Relaxed crystal structures

Bi2Ta6O19 (P63/mcm), relaxed in r2SCAN:
{"group": "P6_3/mcm", "cell": {"a": 6.274, "c": 20.36}, "sites": [["Bi", "4d", "1/3", "2/3", 0], ["Ta", "12k", 0.3558, 0, 0.1574], ["O", "6g", 0.4011, 0, 0.25], ["O", "8h", "1/3", "2/3", 0.1497], ["O", "12k", 0.2422, 0, 0.6554], ["O", "12k", 0.4015, 0, 0.0581]]}

Rb2Ta15O32 (R-3), relaxed in r2SCAN:
{"group": "R-3", "cell": {"a": 7.804, "c": 36.112}, "sites": [["Rb", "6c", 0, 0, 0.3598], ["Ta", "3a", 0, 0, 0], ["Ta", "6c", 0, 0, 0.1378], ["Ta", "18f", 0.0181, 0.2149, 0.5327], ["Ta", "18f", 0.0685, 0.2615, 0.7343], ["O", "6c", 0, 0, 0.2366], ["O", "18f", 0.0001, 0.2064, 0.0322], ["O", "18f", 0.0259, 0.2363, 0.4341], ["O", "18f", 0.0604, 0.2369, 0.2896], ["O", "18f", 0.0611, 0.2373, 0.8946], ["O", "18f", 0.0778, 0.2391, 0.1665]]}

Ba2Ta15O32 (R-3), relaxed in r2SCAN:
{"group": "R-3", "cell": {"a": 7.8, "c": 35.605}, "sites": [["Ba", "6c", 0, 0, 0.3603], ["Ta", "3a", 0, 0, 0], ["Ta", "6c", 0, 0, 0.1389], ["Ta", "18f", 0.0233, 0.2147, 0.5324], ["Ta", "18f", 0.0696, 0.4741, 0.401], ["O", "6c", 0, 0, 0.2377], ["O", "18f", 0.0104, 0.2146, 0.0317], ["O", "18f", 0.0297, 0.2352, 0.4314], ["O", "18f", 0.0589, 0.2337, 0.293], ["O", "18f", 0.06, 0.2364, 0.8958], ["O", "18f", 0.0724, 0.2381, 0.1668]]}

BiSc2O2 (I4/mmm), relaxed in r2SCAN:
{"group": "I4/mmm", "cell": {"a": 3.658, "c": 12.793}, "sites": [["Bi", "2a", 0, 0, 0], ["Sc", "4e", 0, 0, 0.3267], ["O", "4d", 0, 0.5, 0.25]]}

Ba2Hf2Ta13O32 (R-3), no spin, relaxed in r2SCAN:
{"group": "R-3", "cell": {"a": 7.864, "c": 35.517}, "sites": [["Ba", "6c", 0, 0, 0.3608], ["Ta", "3a", 0, 0, 0], ["Hf", "6c", 0, 0, 0.1381], ["Ta", "18f", 0.0205, 0.2131, 0.5329], ["Ta", "18f", 0.0707, 0.4772, 0.4006], ["O", "6c", 0, 0, 0.238], ["O", "18f", 0.0076, 0.212, 0.0316], ["O", "18f", 0.0292, 0.2346, 0.4306], ["O", "18f", 0.0581, 0.2308, 0.2936], ["O", "18f", 0.0598, 0.2468, 0.8966], ["O", "18f", 0.0841, 0.2497, 0.1667]]}
